Relaxed surfaces of Ti3IrO (Cmcm)

Miller indices refer to the conventional cell with roughly a = 3.0 Å, b = 10.8 Å, c = 8.3 Å. A slab's termination, or an adsorbate's site, needn't be the most stable one. Unless it was free, the lattice is the bulk crystal's, which may come from another functional.

A (130) slab (8 Ir, 8 O and 24 Ti atoms), relaxed in r2SCAN:
40
Lattice="7.0369 0 0 0 8.2766 0 0 0 22.7084" pbc="T T F"
Ir 2.153 6.207 7.595
Ti 4.719 6.207 7.631
O 5.189 0.003 7.749
O 5.189 4.135 7.749
Ti 0.21 4.532 7.75
Ti 0.21 7.883 7.75
Ti 3.118 0.478 8.159
Ti 3.118 3.661 8.159
Ti 5.509 2.069 8.25
Ir 1.127 2.069 8.5
Ir 0.167 6.207 9.645
Ti 5.256 4.539 9.929
Ti 2.882 6.207 9.894
Ti 5.256 7.876 9.929
O 3.213 0.02 10.184
O 3.213 4.118 10.184
Ti 1.167 0.419 10.477
Ti 3.61 2.069 10.491
Ti 1.167 3.719 10.477
Ir 6.223 2.069 10.769
Ir 5.343 6.207 11.94
Ti 3.362 4.558 12.232
Ti 0.918 6.207 12.217
Ti 3.362 7.857 12.232
O 1.316 4.159 12.524
O 1.316 8.256 12.524
Ti 6.31 0.401 12.779
Ti 1.646 2.069 12.814
Ti 6.31 3.737 12.779
Ir 4.362 2.069 13.063
Ir 3.402 6.207 14.209
Ti 1.41 4.616 14.549
Ti 6.056 6.207 14.458
Ti 1.41 7.799 14.549
Ti 4.319 0.394 14.959
Ti 4.319 3.745 14.959
O 6.377 4.141 14.96
O 6.377 8.274 14.96
Ir 2.376 2.069 15.113
Ti 6.846 2.069 15.077

A (130) slab with H added as an adsorbate (1 H, 8 Ir, 8 O and 24 Ti atoms), relaxed in r2SCAN with the first 20 atoms held:
41
Lattice="7.0369 0 0 0 8.2766 0 0 0 22.7084" pbc="T T F"
Ir 2.153 6.207 6.345
Ti 4.719 6.207 6.381
O 5.189 0.003 6.499
O 5.189 4.135 6.499
Ti 0.21 4.532 6.5
Ti 0.21 7.883 6.5
Ti 3.118 0.478 6.909
Ti 3.118 3.661 6.909
Ti 5.509 2.069 7
Ir 1.127 2.069 7.25
Ir 0.167 6.207 8.395
Ti 2.882 6.207 8.644
Ti 5.256 4.539 8.679
Ti 5.256 7.876 8.679
O 3.213 0.02 8.934
O 3.213 4.118 8.934
Ti 1.167 0.419 9.227
Ti 3.61 2.069 9.241
Ti 1.167 3.719 9.227
Ir 6.223 2.069 9.519
Ir 5.343 6.207 10.683
Ti 3.362 4.556 10.982
Ti 0.917 6.207 10.954
Ti 3.362 7.859 10.982
O 1.319 4.161 11.275
O 1.319 8.254 11.274
Ti 6.314 0.4 11.531
Ti 6.313 3.738 11.531
Ti 1.636 2.069 11.58
Ir 4.343 2.069 11.82
Ir 3.407 6.207 12.952
Ti 6.066 6.207 13.195
Ti 1.41 4.644 13.291
Ti 1.41 7.771 13.291
Ti 4.336 0.386 13.708
Ti 4.336 3.753 13.709
O 6.384 4.158 13.701
O 6.385 8.257 13.701
Ti 6.835 2.068 13.782
Ir 2.433 2.07 13.926
H 1.337 2.081 15.186

A (130) slab with H added as an adsorbate (1 H, 8 Ir, 8 O and 24 Ti atoms), relaxed in r2SCAN with the first 20 atoms held:
41
Lattice="7.0369 0 0 0 8.2766 0 0 0 22.7084" pbc="T T F"
Ir 2.153 6.207 6.345
Ti 4.719 6.207 6.381
O 5.189 0.003 6.499
O 5.189 4.135 6.499
Ti 0.21 4.532 6.5
Ti 0.21 7.883 6.5
Ti 3.118 0.478 6.909
Ti 3.118 3.661 6.909
Ti 5.509 2.069 7
Ir 1.127 2.069 7.25
Ir 0.167 6.207 8.395
Ti 2.882 6.207 8.644
Ti 5.256 4.539 8.679
Ti 5.256 7.876 8.679
O 3.213 0.02 8.934
O 3.213 4.118 8.934
Ti 1.167 0.419 9.227
Ti 3.61 2.069 9.241
Ti 1.167 3.719 9.227
Ir 6.223 2.069 9.519
Ir 5.351 6.207 10.698
Ti 3.351 4.549 10.979
Ti 0.918 6.207 10.964
Ti 3.351 7.866 10.979
O 1.312 4.162 11.289
O 1.312 8.253 11.289
Ti 6.304 0.398 11.526
Ti 1.643 2.069 11.549
Ti 6.304 3.739 11.526
Ir 4.357 2.069 11.805
Ir 3.45 6.208 12.931
Ti 6.088 6.207 13.236
Ti 1.416 4.631 13.319
Ti 1.416 7.785 13.32
O 6.359 0.052 13.687
Ti 4.313 0.386 13.697
Ti 4.312 3.75 13.695
O 6.359 4.085 13.689
Ti 6.863 2.069 13.839
Ir 2.357 2.066 13.852
H 0.717 6.207 14.231

A (130) slab with H added as an adsorbate (1 H, 8 Ir, 8 O and 24 Ti atoms), relaxed in r2SCAN with the first 20 atoms held:
41
Lattice="7.0369 0 0 0 8.2766 0 0 0 22.7084" pbc="T T F"
Ir 2.153 6.207 6.345
Ti 4.719 6.207 6.381
O 5.189 0.003 6.499
O 5.189 4.135 6.499
Ti 0.21 4.532 6.5
Ti 0.21 7.883 6.5
Ti 3.118 0.478 6.909
Ti 3.118 3.661 6.909
Ti 5.509 2.069 7
Ir 1.127 2.069 7.25
Ir 0.167 6.207 8.395
Ti 2.882 6.207 8.644
Ti 5.256 4.539 8.679
Ti 5.256 7.876 8.679
O 3.213 0.02 8.934
O 3.213 4.118 8.934
Ti 1.167 0.419 9.227
Ti 3.61 2.069 9.241
Ti 1.167 3.719 9.227
Ir 6.223 2.069 9.519
Ir 5.347 6.208 10.684
Ti 3.362 4.557 10.997
Ti 0.933 6.207 10.955
Ti 3.362 7.858 10.997
O 1.304 4.162 11.287
O 1.304 8.253 11.287
Ti 6.295 0.398 11.52
Ti 1.631 2.069 11.532
Ti 6.296 3.74 11.52
Ir 4.366 2.069 11.803
Ir 3.407 6.208 12.976
Ti 6.012 6.206 13.202
Ti 1.425 4.616 13.307
Ti 1.426 7.8 13.309
O 6.405 4.18 13.66
O 6.405 8.233 13.659
Ti 4.342 0.458 13.756
Ir 2.351 2.065 13.819
Ti 6.804 2.071 13.825
Ti 4.339 3.678 13.755
H 5.099 2.069 14.798

A (130) slab with CO added as an adsorbate (1 C, 8 Ir, 9 O and 24 Ti atoms), relaxed in r2SCAN with the first 20 atoms held:
42
Lattice="7.0369 0 0 0 8.2766 0 0 0 22.7084" pbc="T T F"
Ir 2.153 6.207 6.345
Ti 4.719 6.207 6.381
O 5.189 0.003 6.499
O 5.189 4.135 6.499
Ti 0.21 4.532 6.5
Ti 0.21 7.883 6.5
Ti 3.118 0.478 6.909
Ti 3.118 3.661 6.909
Ti 5.509 2.069 7
Ir 1.127 2.069 7.25
Ir 0.167 6.207 8.395
Ti 2.882 6.207 8.644
Ti 5.256 4.539 8.679
Ti 5.256 7.876 8.679
O 3.213 0.02 8.934
O 3.213 4.118 8.934
Ti 1.167 0.419 9.227
Ti 3.61 2.069 9.241
Ti 1.167 3.719 9.227
Ir 6.223 2.069 9.519
Ir 5.323 6.207 10.692
Ti 3.356 4.547 10.98
Ti 0.921 6.207 10.959
Ti 3.356 7.867 10.98
O 1.314 4.147 11.273
O 1.314 8.267 11.273
Ti 6.313 0.39 11.513
Ti 6.313 3.748 11.514
Ti 1.651 2.069 11.58
Ir 4.344 2.069 11.833
Ir 3.369 6.207 12.946
Ti 6.082 6.207 13.173
Ti 1.383 4.622 13.285
Ti 1.383 7.792 13.284
Ti 4.335 0.298 13.694
Ti 4.334 3.839 13.694
O 6.363 4.181 13.692
O 6.363 8.233 13.692
Ti 6.65 2.068 13.813
Ir 2.518 2.068 13.98
C 1.282 2.068 15.343
O 0.19 2.068 15.883

A (130) slab with CO added as an adsorbate (1 C, 8 Ir, 9 O and 24 Ti atoms), relaxed in r2SCAN with the first 20 atoms held:
42
Lattice="7.0369 0 0 0 8.2766 0 0 0 22.7084" pbc="T T F"
Ir 2.153 6.207 6.345
Ti 4.719 6.207 6.381
O 5.189 0.003 6.499
O 5.189 4.135 6.499
Ti 0.21 4.532 6.5
Ti 0.21 7.883 6.5
Ti 3.118 0.478 6.909
Ti 3.118 3.661 6.909
Ti 5.509 2.069 7
Ir 1.127 2.069 7.25
Ir 0.167 6.207 8.395
Ti 2.882 6.207 8.644
Ti 5.256 4.539 8.679
Ti 5.256 7.876 8.679
O 3.213 0.02 8.934
O 3.213 4.118 8.934
Ti 1.167 0.419 9.227
Ti 3.61 2.069 9.241
Ti 1.167 3.719 9.227
Ir 6.223 2.069 9.519
Ir 5.356 6.215 10.688
Ti 0.949 6.21 10.95
Ti 3.361 4.544 11.005
Ti 3.362 7.871 11
O 1.288 4.147 11.309
O 1.289 8.265 11.309
Ti 6.269 0.412 11.504
Ti 6.263 3.73 11.491
Ti 1.654 2.07 11.552
Ir 4.363 2.073 11.756
Ir 3.422 6.19 12.965
Ti 6.009 6.196 13.167
Ti 1.449 4.598 13.309
Ti 1.427 7.833 13.324
O 6.437 4.228 13.543
O 6.422 8.201 13.58
Ir 2.376 2.015 13.835
Ti 4.355 3.715 13.848
Ti 4.382 0.381 13.85
Ti 6.643 2.101 13.973
C 4.696 1.859 15.05
O 5.299 2.933 15.498

A (130) slab with CO added as an adsorbate (1 C, 8 Ir, 9 O and 24 Ti atoms), relaxed in r2SCAN with the first 20 atoms held:
42
Lattice="7.0369 0 0 0 8.2766 0 0 0 22.7084" pbc="T T F"
Ir 2.153 6.207 6.345
Ti 4.719 6.207 6.381
O 5.189 0.003 6.499
O 5.189 4.135 6.499
Ti 0.21 4.532 6.5
Ti 0.21 7.883 6.5
Ti 3.118 0.478 6.909
Ti 3.118 3.661 6.909
Ti 5.509 2.069 7
Ir 1.127 2.069 7.25
Ir 0.167 6.207 8.395
Ti 2.882 6.207 8.644
Ti 5.256 4.539 8.679
Ti 5.256 7.876 8.679
O 3.213 0.02 8.934
O 3.213 4.118 8.934
Ti 1.167 0.419 9.227
Ti 3.61 2.069 9.241
Ti 1.167 3.719 9.227
Ir 6.223 2.069 9.519
Ir 5.339 6.207 10.676
Ti 3.374 4.561 10.996
Ti 0.95 6.208 10.98
Ti 3.374 7.854 10.996
O 1.327 0 11.265
O 1.327 4.139 11.265
Ti 6.315 0.402 11.514
Ti 6.315 3.736 11.514
Ti 1.641 2.069 11.561
Ir 4.348 2.069 11.859
Ir 3.384 6.208 12.975
Ti 6.073 6.208 13.136
Ti 1.413 4.534 13.273
Ti 1.412 7.881 13.273
Ti 4.436 0.315 13.728
Ti 4.436 3.824 13.729
O 6.41 4.235 13.683
O 6.41 8.18 13.684
Ti 6.768 2.069 13.79
Ir 2.335 2.069 13.955
C 3.815 2.069 15.125
O 5.117 2.07 15.135

A (130) slab with CO added as an adsorbate (1 C, 8 Ir, 9 O and 24 Ti atoms), relaxed in r2SCAN with the first 20 atoms held:
42
Lattice="7.0369 0 0 0 8.2766 0 0 0 22.7084" pbc="T T F"
Ir 2.153 6.207 6.345
Ti 4.719 6.207 6.381
O 5.189 0.003 6.499
O 5.189 4.135 6.499
Ti 0.21 4.532 6.5
Ti 0.21 7.883 6.5
Ti 3.118 0.478 6.909
Ti 3.118 3.661 6.909
Ti 5.509 2.069 7
Ir 1.127 2.069 7.25
Ir 0.167 6.207 8.395
Ti 2.882 6.207 8.644
Ti 5.256 4.539 8.679
Ti 5.256 7.876 8.679
O 3.213 0.02 8.934
O 3.213 4.118 8.934
Ti 1.167 0.419 9.227
Ti 3.61 2.069 9.241
Ti 1.167 3.719 9.227
Ir 6.223 2.069 9.519
Ir 5.336 6.207 10.687
Ti 3.361 4.55 10.986
Ti 0.922 6.207 10.954
Ti 3.361 7.865 10.986
O 1.319 4.159 11.265
O 1.319 8.256 11.264
Ti 6.319 0.395 11.527
Ti 6.319 3.742 11.527
Ti 1.628 2.069 11.556
Ir 4.329 2.068 11.85
Ir 3.402 6.208 12.951
Ti 6.067 6.207 13.182
Ti 1.406 4.621 13.281
Ti 1.406 7.794 13.28
Ti 4.347 0.36 13.717
Ti 6.832 2.07 13.732
Ti 4.344 3.776 13.714
O 6.379 4.163 13.703
O 6.381 8.253 13.702
Ir 2.46 2.067 14.066
C 2.081 2.061 15.878
O 1.829 2.056 17.013

A (130) slab (8 Ir, 8 O and 24 Ti atoms), relaxed in HSE06+D4 with the first 20 atoms held:
40
Lattice="7.0369 0 0 0 8.2766 0 0 0 22.7084" pbc="T T F"
Ir 2.153 6.207 6.345
Ti 4.719 6.207 6.381
O 5.189 0.003 6.499
O 5.189 4.135 6.499
Ti 0.21 4.532 6.5
Ti 0.21 7.883 6.5
Ti 3.118 0.478 6.909
Ti 3.118 3.661 6.909
Ti 5.509 2.069 7
Ir 1.127 2.069 7.25
Ir 0.167 6.207 8.395
Ti 2.882 6.207 8.644
Ti 5.256 4.539 8.679
Ti 5.256 7.876 8.679
O 3.213 0.02 8.934
O 3.213 4.118 8.934
Ti 1.167 0.419 9.227
Ti 3.61 2.069 9.241
Ti 1.167 3.719 9.227
Ir 6.223 2.069 9.519
Ir 5.34 6.207 10.649
Ti 0.913 6.207 10.923
Ti 3.361 4.564 10.954
Ti 3.361 7.851 10.954
O 1.315 4.162 11.245
O 1.315 8.253 11.245
Ti 6.319 0.397 11.482
Ti 1.66 2.069 11.523
Ti 6.319 3.742 11.482
Ir 4.365 2.069 11.754
Ir 3.401 6.207 12.891
Ti 6.077 6.207 13.143
Ti 1.417 4.644 13.245
Ti 1.417 7.771 13.245
O 6.378 0.029 13.622
Ti 4.315 0.4 13.633
Ti 4.315 3.739 13.633
O 6.378 4.11 13.622
Ir 2.368 2.069 13.782
Ti 6.858 2.069 13.791

A (130) slab with H added as an adsorbate (1 H, 8 Ir, 8 O and 24 Ti atoms), relaxed in HSE06+D4 with the first 20 atoms held:
41
Lattice="7.0369 0 0 0 8.2766 0 0 0 22.7084" pbc="T T F"
Ir 2.153 6.207 6.345
Ti 4.719 6.207 6.381
O 5.189 0.003 6.499
O 5.189 4.135 6.499
Ti 0.21 4.532 6.5
Ti 0.21 7.883 6.5
Ti 3.118 0.478 6.909
Ti 3.118 3.661 6.909
Ti 5.509 2.069 7
Ir 1.127 2.069 7.25
Ir 0.167 6.207 8.395
Ti 2.882 6.207 8.644
Ti 5.256 4.539 8.679
Ti 5.256 7.876 8.679
O 3.213 0.02 8.934
O 3.213 4.118 8.934
Ti 1.167 0.419 9.227
Ti 3.61 2.069 9.241
Ti 1.167 3.719 9.227
Ir 6.223 2.069 9.519
Ir 5.341 6.207 10.665
Ti 0.92 6.207 10.926
Ti 3.35 4.555 10.952
Ti 3.35 7.86 10.952
O 1.304 4.161 11.26
O 1.304 8.254 11.26
Ti 6.309 0.402 11.474
Ti 1.656 2.069 11.505
Ti 6.31 3.737 11.474
Ir 4.362 2.069 11.748
Ir 3.409 6.207 12.874
Ti 6.09 6.207 13.147
Ti 1.418 4.637 13.266
Ti 1.418 7.779 13.266
O 6.366 0.083 13.608
Ti 4.314 0.384 13.619
Ti 4.315 3.755 13.618
O 6.366 4.056 13.609
Ir 2.356 2.071 13.763
Ti 6.858 2.069 13.797
H 0.693 6.208 14.155
